Relaxed surfaces of La5In3O (I4/mcm)

Miller indices refer to the conventional cell with roughly a = 8.6 Å, c = 14.5 Å. A slab's termination, or an adsorbate's site, needn't be the most stable one. Unless it was free, the lattice is the bulk crystal's, which may come from another functional.

A (112) slab with N added as an adsorbate (12 In, 20 La, 1 N and 4 O atoms), relaxed in RPBE with the first 24 atoms held:
37
Lattice="9.7886 0 0 0 12.3058 0 0 0 25.2108" pbc="T T F"
O 4.651 3.001 6.936
La 0.356 6.08 6.985
La 2.426 2.755 7.208
La 5.751 4.966 7.532
La 5.96 1.169 7.629
In 8.686 3.251 7.654
In 7.873 7.698 8.766
In 2.95 6.204 9.044
In 7.822 10.751 9.002
In 3.124 0.017 9.139
La 1.14 9.311 9.082
La 4.818 9.272 9.101
In 6.839 3.106 10.202
La 9.723 1.201 10.252
La 9.671 5.041 10.411
La 3.378 3.091 10.768
O 1.014 3.08 11.344
La 5.8 6.17 11.304
La 6.042 0.017 11.406
O 1.039 9.233 11.367
La 8.465 9.244 11.943
La 2.171 11.194 12.3
La 2.119 7.354 12.458
In 5.003 9.259 12.509
In 8.841 0.231 13.337
In 8.749 6.119 13.461
La 7.009 3.124 13.599
La 0.899 3.165 13.617
In 3.981 4.561 13.747
In 3.934 1.465 13.864
La 5.847 7.19 15.025
In 3.337 9.577 15.072
La 7.04 10.878 15.66
O 7.322 8.598 15.938
La 1.052 12.019 15.915
La 9.593 8.447 16.046
N 9.238 10.637 16.393

A (112) slab with N added as an adsorbate (12 In, 20 La, 1 N and 4 O atoms), relaxed in RPBE with the first 24 atoms held:
37
Lattice="9.7886 0 0 0 12.3058 0 0 0 25.2108" pbc="T T F"
O 4.651 3.001 6.936
La 0.356 6.08 6.985
La 2.426 2.755 7.208
La 5.751 4.966 7.532
La 5.96 1.169 7.629
In 8.686 3.251 7.654
In 7.873 7.698 8.766
In 2.95 6.204 9.044
In 7.822 10.751 9.002
In 3.124 0.017 9.139
La 1.14 9.311 9.082
La 4.818 9.272 9.101
In 6.839 3.106 10.202
La 9.723 1.201 10.252
La 9.671 5.041 10.411
La 3.378 3.091 10.768
O 1.014 3.08 11.344
La 5.8 6.17 11.304
La 6.042 0.017 11.406
O 1.039 9.233 11.367
La 8.465 9.244 11.943
La 2.171 11.194 12.3
La 2.119 7.354 12.458
In 5.003 9.259 12.509
La 0.884 3.11 13.634
N 5.917 5.359 13.552
In 8.948 6.179 13.603
In 8.909 0.024 13.67
La 6.828 3.3 13.708
In 3.941 1.534 13.919
In 3.703 4.67 13.861
La 5.915 7.156 15.018
In 3.175 9.371 15.039
La 6.108 11.056 15.19
La 9.401 8.888 15.544
La 1.723 12.184 15.729
O 7.225 9.177 15.798

A (112) slab (12 In, 20 La and 4 O atoms), relaxed in RPBE with the first 24 atoms held:
36
Lattice="9.7886 0 0 0 12.3058 0 0 0 25.2108" pbc="T T F"
O 4.651 3.001 6.936
La 0.356 6.08 6.985
La 2.426 2.755 7.208
La 5.751 4.966 7.532
La 5.96 1.169 7.629
In 8.686 3.251 7.654
In 7.873 7.698 8.766
In 2.95 6.204 9.044
In 7.822 10.751 9.002
In 3.124 0.017 9.139
La 1.14 9.311 9.082
La 4.818 9.272 9.101
In 6.839 3.106 10.202
La 9.723 1.201 10.252
La 9.671 5.041 10.411
La 3.378 3.091 10.768
O 1.014 3.08 11.344
La 5.8 6.17 11.304
La 6.042 0.017 11.406
O 1.039 9.233 11.367
La 8.465 9.244 11.943
La 2.171 11.194 12.3
La 2.119 7.354 12.458
In 5.003 9.259 12.509
La 7.023 3.121 13.608
La 0.914 3.157 13.627
In 8.72 6.171 13.573
In 8.895 0.048 13.675
In 4.021 4.602 13.705
In 3.971 1.548 13.949
La 5.888 7.326 15.084
In 3.154 9.404 15.056
La 6.085 11.123 15.181
La 9.418 8.919 15.498
La 1.705 12.238 15.731
O 7.188 9.161 15.774
